Relaxed structures from a DFT study of an O vacancy near the interface of HfO2/SiO2 on Si0.5Ge0.5(001) strained to Si

They can include metastable forms and reference structures, such as a clean host or a free molecule. Learned potentials proposed many of the starting structures, and made any amorphous part.

A periodic cell (Ge80H8Hf66O259Si164), relaxed in HSE06:
577
Lattice="10.8885 10.8885 0 -10.8885 10.8885 0 1.0953 -0.3708 38.3968" pbc="T T T"
O -8.037 13.607 0.019
O 2.851 13.606 0.022
O -2.567 8.097 0.073
O -2.568 18.987 0.071
Si -1.426 20.137 0.15
Si 1.97 7.038 0.245
Si -1.426 9.249 0.152
Si -6.854 9.42 0.239
Si 4.035 9.42 0.242
Si -6.859 14.724 0.172
Si 4.03 14.723 0.174
Si 1.969 17.926 0.243
Si 1.6 1.712 0.275
Si 1.599 12.6 0.278
Si -3.673 6.948 0.356
Si -3.413 12.672 0.443
Si 7.475 12.672 0.444
Si -3.673 17.836 0.354
Si -1.78 3.592 0.454
Si -1.779 14.48 0.453
Si 0.206 8.087 1.448
Si 0.206 18.976 1.446
Ge -5.287 8.206 1.538
Ge 5.602 8.204 1.539
Si -8.056 10.96 1.507
Si 2.832 10.959 1.509
Si 3.015 5.463 1.58
Si -2.422 10.906 1.579
Si 8.467 10.905 1.578
Si -5.247 13.617 1.556
Si 5.641 13.617 1.558
Si 3.013 16.352 1.58
Ge 0.069 2.774 1.677
Si -2.581 5.388 1.693
Ge 0.068 13.663 1.679
Si -2.58 16.277 1.69
Si -1.125 6.768 2.938
Ge -9.351 9.496 2.889
Ge 1.537 9.496 2.892
Si -6.638 12.248 2.916
Si 4.25 12.248 2.918
Si -1.125 17.657 2.936
Ge 1.544 4.173 2.984
Ge -6.581 6.821 3.027
Ge 4.309 6.818 3.029
Ge -3.88 9.578 2.955
Ge 7.01 9.577 2.955
Ge 1.542 15.063 2.985
Ge -1.143 1.298 3.109
Ge -3.967 4.072 3.074
Ge -1.146 12.187 3.112
Ge -3.966 14.961 3.069
Si -2.505 8.143 4.302
Si -7.977 13.608 4.312
Si 2.911 13.61 4.312
Si -2.504 19.03 4.302
Si -2.535 2.716 4.423
Si 0.162 5.469 4.412
Si -7.973 8.205 4.364
Si 2.916 8.203 4.365
Si -5.312 10.895 4.351
Si 5.578 10.894 4.351
Si -2.539 13.607 4.424
Si 0.16 16.359 4.414
Ge -5.265 5.469 4.498
Ge 5.626 5.465 4.498
Ge -10.635 10.818 4.453
Ge 0.252 10.818 4.455
Si -1.173 4.078 5.792
Ge 4.188 4.07 5.802
Ge 1.566 6.82 5.763
Ge 7.061 6.848 5.83
Ge -3.829 6.851 5.829
Si -6.623 9.536 5.777
Ge -1.217 9.484 5.793
Si 4.268 9.534 5.777
Ge 9.674 9.482 5.791
Ge -3.918 12.226 5.766
Ge 6.976 12.222 5.764
Ge -9.279 12.272 5.81
Ge 1.607 12.273 5.811
Si -1.176 14.969 5.794
Ge 4.183 14.963 5.802
Ge 1.564 17.712 5.762
Si 0.165 2.714 7.186
Si -2.497 5.427 7.204
Si 2.901 5.48 7.199
Ge 0.181 8.142 7.217
Si -5.279 8.184 7.19
Si 5.611 8.178 7.19
Si -7.94 10.885 7.205
Si -2.539 10.896 7.175
Si 2.95 10.885 7.201
Si 8.353 10.89 7.176
Ge -5.284 13.601 7.198
Si 0.16 13.605 7.186
Ge 5.612 13.607 7.185
Si -2.498 16.316 7.212
Si 2.895 16.372 7.201
Ge 0.182 19.033 7.221
Ge -3.894 4.091 8.605
Ge 1.559 4.087 8.567
Si -6.619 6.804 8.578
Si 4.272 6.799 8.58
Ge -9.325 9.541 8.616
Ge -3.874 9.531 8.58
Ge 1.565 9.538 8.608
Ge 7.02 9.517 8.581
Si -1.197 12.238 8.565
Si 9.695 12.235 8.563
Ge 4.265 12.256 8.637
Ge -3.899 14.978 8.611
Ge 1.546 14.982 8.57
Ge -1.196 6.789 8.653
Ge -6.634 12.249 8.655
Ge -1.193 17.68 8.659
Si 2.925 2.789 10.017
Ge 0.208 5.42 10.048
Si 5.586 5.439 9.997
Si -7.94 8.156 9.986
Si -2.537 8.197 10.029
Si 2.95 8.156 9.98
Si 8.353 8.188 10.044
Si 0.112 10.861 9.961
Ge 5.681 10.892 10.032
Si 10.997 10.864 9.969
Si -2.548 13.566 9.978
Si 8.347 13.566 9.971
Si 2.935 13.685 9.993
Si 5.591 16.333 9.985
Ge -5.216 10.886 10.053
Ge 0.197 16.309 10.066
Ge 1.546 12.24 11.235
Ge 1.523 1.354 11.267
Ge -1.243 4.05 11.389
Ge -3.928 6.813 11.37
Ge 1.593 6.838 11.431
Ge 6.966 6.791 11.386
Ge -6.591 9.487 11.435
Si -1.205 9.536 11.44
Ge 4.305 9.499 11.41
Ge -1.263 14.939 11.409
Si 4.29 14.999 11.432
Ge 1.599 17.725 11.44
Si 4.288 4.105 11.452
Si 9.682 9.54 11.45
Ge -3.855 12.26 11.508
Ge 7.043 12.251 11.495
Si 2.928 10.962 12.643
Ge 0.119 2.612 12.743
Si -7.972 10.957 12.66
Ge 0.154 13.501 12.703
Si -2.556 5.486 12.752
Si 2.966 5.494 12.836
Si 0.166 8.182 12.798
Si 5.616 13.62 12.838
Si -2.59 16.34 12.81
Si 2.989 16.386 12.839
Si 0.163 19.067 12.8
Ge -5.228 8.127 12.942
Ge 5.668 8.149 12.912
Si -2.549 10.821 12.923
Si 8.34 10.825 12.94
Si -5.274 13.624 12.878
Ge 1.528 4.061 14.02
Ge 1.618 9.595 14.036
Ge 1.553 14.942 13.998
Si -1.201 6.818 14.149
Ge -9.281 9.586 14.051
Si 4.251 12.197 14.141
Si -1.197 17.692 14.146
Si -6.654 12.198 14.159
Ge 6.997 15.022 14.18
Ge -1.141 12.156 14.268
Ge 9.703 12.166 14.337
Ge -3.924 14.998 14.301
Ge 4.205 6.866 14.387
Ge -3.863 9.505 14.473
Ge 7.033 9.489 14.477
Ge 4.213 17.719 14.45
Si -0.023 5.208 15.345
Si 0.014 16.098 15.324
Si 2.623 2.503 15.377
Si 2.644 13.389 15.361
Si 0.545 0.175 15.535
Si -2.269 3.02 15.51
Si -7.621 8.78 15.543
Si 3.271 8.787 15.526
Si -5.833 10.437 15.507
Si 5.062 10.436 15.497
Si 0.561 11.07 15.522
Si -2.184 13.866 15.489
Si -4.961 5.683 15.629
Si 5.853 5.752 15.655
Si -2.632 7.824 15.764
Si 8.271 7.796 15.77
O 1.563 1.385 15.921
O 1.575 12.283 15.907
O -1.068 14.993 15.927
O -1.12 4.114 15.951
O -3.821 6.758 16.078
O 7.066 6.751 16.091
H 0.724 5.859 16.441
H 0.769 16.743 16.419
O 3.061 3.302 16.721
O 3.112 14.18 16.698
O -2.726 13.138 16.841
O 7.872 13.333 16.844
O 0.352 10.275 16.939
H -5.581 10.909 16.899
H 5.305 10.915 16.889
O 0.336 21.153 16.949
O -8.368 8.691 17.027
O 2.523 8.686 17.009
O 5.444 15.926 17.029
O 5.149 5.365 17.064
O -1.939 8.074 17.239
O -1.898 18.899 17.238
Si 1.318 9.357 17.883
Si 1.318 20.259 17.898
Si 2.582 3.373 18.265
O -0.85 5.913 18.311
Si 2.728 14.203 18.267
O -4.345 14.475 18.329
O -0.735 16.772 18.333
O 1.048 3.96 18.372
Si -2.959 13.636 18.36
Si 7.656 13.815 18.388
Si 5.328 4.641 18.484
Si -1.075 7.501 18.5
O 0.369 8.22 18.523
O 1.23 14.878 18.451
Si 5.629 15.225 18.47
Si -1.034 18.352 18.509
O 0.382 19.125 18.562
O -1.738 3.517 18.804
O 2.705 12.7 18.832
O -1.547 14.342 18.801
O 3.83 4.187 18.948
O -8.221 12.783 18.886
O 4.079 14.861 18.927
Si -0.411 4.483 18.95
Si -0.259 15.357 18.985
O 1.982 10.207 19.085
O -8.896 10.254 19.068
O -3.349 12.398 19.295
O 7.277 12.544 19.315
O -4.758 5.404 19.595
O 5.904 5.609 19.646
O -1.84 7.77 19.935
Si 2.101 11.627 19.857
Si -8.805 11.66 19.869
O -1.845 18.601 19.922
O 0.586 1.281 20.242
O 0.609 12.171 20.223
O -4.186 10.092 20.303
O 6.658 10.145 20.29
O -0.166 4.715 20.518
Si -3.308 11.444 20.582
Si 7.486 11.532 20.556
O -0.097 15.598 20.561
O 9.095 11.278 20.672
O -1.717 11.146 20.783
Si -4.487 16.104 21.139
Si -4.457 5.166 21.164
O -7.927 11.51 21.208
O 2.974 11.503 21.203
Si -0.52 1.068 21.369
Si -0.458 11.932 21.386
O -3.037 15.453 21.385
O -3.033 4.528 21.532
Si -1.656 8.006 21.533
Si -1.656 18.877 21.515
Hf -4.864 8.814 21.622
Hf 6.03 8.837 21.609
O -4.496 6.67 21.79
O 6.406 6.686 21.84
O -5.574 15.068 21.786
O 5.298 15.06 21.785
O -0.497 8.962 21.932
O -0.486 19.84 21.865
O 3.289 5.784 22.002
O -3.774 12.106 21.969
O 7.076 12.143 21.983
O 3.279 16.672 21.993
Hf -1.148 15.366 22.147
O -0.832 2.446 22.236
Hf -1.118 4.489 22.166
O -6.713 8.256 22.203
O 4.194 8.255 22.21
O -0.829 13.312 22.227
O 7.892 8.582 22.326
O -1.534 6.596 22.38
O -3.007 8.565 22.352
O -1.539 17.48 22.389
O 2.886 3.175 22.52
Si 3.922 4.396 22.538
O 1.598 7.731 22.472
O 2.869 14.065 22.514
Si 3.906 15.283 22.534
O 1.581 18.61 22.47
Si 3.057 7.215 22.698
O 0.197 11.184 22.666
O 10.957 11.165 22.658
Si 3.042 18.101 22.693
O -5.453 10.284 22.9
O 5.459 10.275 22.91
Hf -7.716 11.949 23.119
Hf 3.16 11.95 23.119
Hf 0.708 20.141 23.429
O 0.435 4.844 23.481
Hf 0.732 9.252 23.453
O 0.411 15.711 23.478
Hf -3.275 6.648 23.633
O -8.291 9.984 23.598
O 2.627 9.98 23.613
Hf -3.282 17.548 23.646
Hf -4.278 11.754 23.856
Hf 6.601 11.762 23.868
O -5.956 12.855 23.908
O 4.913 12.851 23.915
O 1.589 1.83 24.018
O 1.608 12.73 24.06
O 3.868 4.63 24.189
O -4.388 5.036 24.154
O 3.861 15.523 24.184
O -4.388 15.925 24.154
Hf -0.44 1.555 24.28
O -1.995 4.886 24.283
O -4.979 7.63 24.346
Hf -0.426 12.45 24.281
O -2.455 12.896 24.331
O 8.425 12.89 24.339
O -2.009 15.775 24.265
O 3.383 7.237 24.371
O 5.916 7.632 24.382
Hf -6.424 9.214 24.44
O 3.374 18.128 24.365
Hf 1.871 3.842 24.505
Hf 4.478 9.213 24.453
Hf 1.866 14.742 24.509
O 0.605 7.847 24.985
O 0.596 18.739 24.969
Hf -0.432 6.053 25.066
O -2.14 7.451 25.103
O -0.225 10.628 25.06
O 10.67 10.624 25.063
Hf -0.44 16.944 25.05
O -2.134 18.352 25.106
O -4.647 10.171 25.218
O 6.243 10.177 25.232
Hf 5.075 5.943 25.321
Hf -3.359 14.518 25.342
Hf 7.526 14.522 25.341
Hf 5.073 16.837 25.315
O -7.155 11.243 25.376
O 3.736 11.245 25.398
O 0.147 3.084 25.582
O 0.138 13.974 25.59
O 1.406 5.501 25.793
O 1.399 16.397 25.78
O -4.28 12.579 25.86
O 6.598 12.59 25.866
Hf -6.315 13.096 26.038
Hf 4.563 13.101 26.047
O 2.743 3.012 26.211
O 2.738 13.917 26.223
Hf 2.187 7.334 26.338
O -7.154 8.796 26.341
O -5.273 14.914 26.257
O 5.612 14.924 26.256
Hf 2.179 18.228 26.327
O 3.739 8.794 26.353
O -4.168 6.293 26.657
O 6.729 6.282 26.66
O 3.786 6.047 26.837
O -2.254 9.78 26.844
O 8.634 9.785 26.85
O 3.779 16.941 26.829
O -1.075 6.017 26.938
O -1.076 16.903 26.928
Hf -2.562 7.597 27.107
Hf 8.329 7.597 27.108
Hf -0.334 10.44 27.115
Hf 10.554 10.443 27.113
Hf -4.038 10.658 27.08
Hf 6.849 10.658 27.092
O 1.484 0.789 27.181
O -2.876 3.774 27.237
O 1.309 9.134 27.199
Hf -7.843 10.487 27.229
Hf 3.046 10.487 27.238
O 1.483 11.676 27.181
O -2.874 14.656 27.238
O 1.306 20.024 27.193
O -0.932 1.474 27.367
O -0.932 12.357 27.369
Hf 0.963 2.726 27.484
Hf 0.962 13.613 27.488
O -6.167 11.79 27.666
O 4.72 11.798 27.679
O -4.356 8.836 27.888
O 6.536 8.832 27.891
Hf -4.354 4.934 28.221
Hf -4.348 15.817 28.226
O -0.887 18.837 28.346
O 1.974 6.918 28.395
O -0.888 7.95 28.351
O 1.965 17.804 28.386
O -0.474 3.93 28.527
O -3.6 12.038 28.511
O 7.291 12.043 28.514
O -0.476 14.815 28.527
O 2.273 3.797 28.64
O 2.267 14.689 28.644
Hf -1.988 13.398 28.706
Hf 8.901 13.403 28.706
Hf 3.405 5.483 28.816
O -5.949 14.572 28.788
O 4.936 14.575 28.785
Hf 3.399 16.375 28.811
O -2.84 6.19 28.871
O -2.834 17.074 28.874
Hf -0.909 5.873 29.076
Hf -0.903 16.759 29.07
O -5.648 6.408 29.169
O 5.247 6.404 29.174
O -8.088 9.729 29.19
O 2.797 9.732 29.202
O -0.236 10.342 29.194
O 10.651 10.342 29.194
Hf 0.858 8.523 29.304
Hf 0.859 19.412 29.3
Hf -5.263 12.779 29.532
Hf 5.626 12.785 29.53
O 0.95 1.882 29.681
Hf -5.091 8.344 29.715
Hf 5.8 8.34 29.719
O 0.953 12.769 29.683
O -3.562 14.364 29.737
O 7.325 14.368 29.736
O -5.456 10.495 29.975
O 5.436 10.492 29.973
O -7.13 12.406 30.219
O 3.762 12.408 30.226
O 0.204 6.946 30.438
O 0.205 17.837 30.435
Hf 2.387 2.981 30.523
Hf 2.388 13.872 30.525
O -1.591 12.769 30.593
O 9.297 12.772 30.592
O 2.925 5.115 30.699
O -3.483 8.22 30.703
O 7.409 8.219 30.703
O 2.928 16.007 30.697
Hf -7.253 10.375 30.843
Hf 3.643 10.377 30.847
Hf 0.035 11.384 30.908
Hf 10.922 11.386 30.905
O -1.318 4.657 31.083
O -1.317 15.544 31.082
O -6.448 8.491 31.217
O 4.444 8.49 31.22
O 0.926 9.366 31.212
O 0.934 20.256 31.207
O -5.005 13.393 31.571
O 5.884 13.396 31.573
Hf -2.928 14.137 31.726
Hf 7.958 14.137 31.726
O 1.976 0.855 31.922
O 1.976 11.742 31.925
O 1.096 3.695 31.983
O 1.097 14.586 31.983
Si -0.274 4.499 32.293
Si -3.144 8.415 32.267
Si 7.746 8.414 32.268
Si -0.273 15.389 32.293
O 3.541 3.396 32.384
O -3.781 4.929 32.419
O 3.541 14.286 32.384
O -3.782 15.816 32.418
O -1.687 7.852 32.524
Hf 0.302 7.871 32.471
O -1.684 18.742 32.524
Hf 0.305 18.762 32.468
O 2.43 7.221 32.585
O -3.391 9.959 32.643
O 7.497 9.958 32.645
O -0.978 10.993 32.6
O 9.91 10.991 32.597
O 2.43 18.112 32.584
Hf 2.547 5.195 32.78
Si -6.03 13.496 32.84
Si 4.858 13.497 32.841
Hf 2.549 16.086 32.778
O 0.384 5.816 32.939
O 0.385 16.707 32.937
O -7.642 9.849 33.018
O 3.248 9.848 33.02
O -3.043 12.601 32.956
O 7.845 12.6 32.955
O -4.349 7.598 33.085
O 6.542 7.596 33.085
Si -2.446 11.142 33.249
Si 8.443 11.141 33.248
O -6.609 12.017 33.204
O 4.279 12.017 33.203
O 4.766 5.961 33.27
Hf -6.798 7.962 33.284
Hf 4.09 7.96 33.286
Si -8.115 11.369 33.311
Si 2.773 11.368 33.313
O 4.766 16.85 33.269
O -1.074 3.58 33.4
Si -4.476 5.949 33.424
Si 6.413 5.947 33.423
O -1.072 14.469 33.4
O -5.437 14.205 34.182
O 5.451 14.205 34.183
O 0.322 8.713 34.268
O 0.323 19.602 34.266
O 1.947 0.782 34.626
O 1.949 11.668 34.629
O 2.475 5.212 34.739
O 2.475 16.101 34.737
O -3.672 5.85 34.839
O -3.67 16.736 34.837
O -2.595 10.957 34.87
O 8.296 10.958 34.87
Si -0.869 3.426 35.06
O 3.453 7.622 35.142
Si -0.868 14.314 35.06
O 3.454 18.512 35.14
O 0.651 2.872 35.417
O 0.652 13.759 35.418
O -1.222 4.905 35.59
O -1.596 7.454 35.586
O -2.064 13.388 35.585
O 8.824 13.389 35.585
O -1.22 15.792 35.592
O -1.595 18.342 35.584
O 3.511 2.524 35.662
Si -0.103 8.131 35.702
O 3.512 13.412 35.664
Si -5.753 13.674 35.707
Si 5.135 13.673 35.709
Si -0.102 19.02 35.699
Si 1.985 1.938 35.769
Si -2.368 6.049 35.798
Si 2.48 6.459 35.762
O -4.663 12.454 35.828
O 6.226 12.453 35.827
Si 1.985 12.826 35.771
Si -2.367 16.937 35.797
Si 2.481 17.348 35.76
Si -3.052 12.129 35.88
Si 7.836 12.129 35.88
O 0.974 6.982 36.052
O 0.976 17.872 36.051
O -0.049 9.197 36.957
O -5.425 14.659 36.967
O 5.464 14.657 36.969
O -0.05 20.086 36.955
O 1.905 1.221 37.218
O 2.896 5.886 37.225
O 1.905 12.109 37.22
O 2.897 16.775 37.223
O -2.977 5.952 37.298
O -2.977 16.841 37.297
H -5.161 9.6 37.391
H 5.728 9.6 37.394
O -2.738 11.67 37.384
O 8.15 11.67 37.385
H -0.225 3.644 37.516
H -0.221 14.53 37.515
O -6.88 7.933 38.227
O 4.009 7.933 38.228
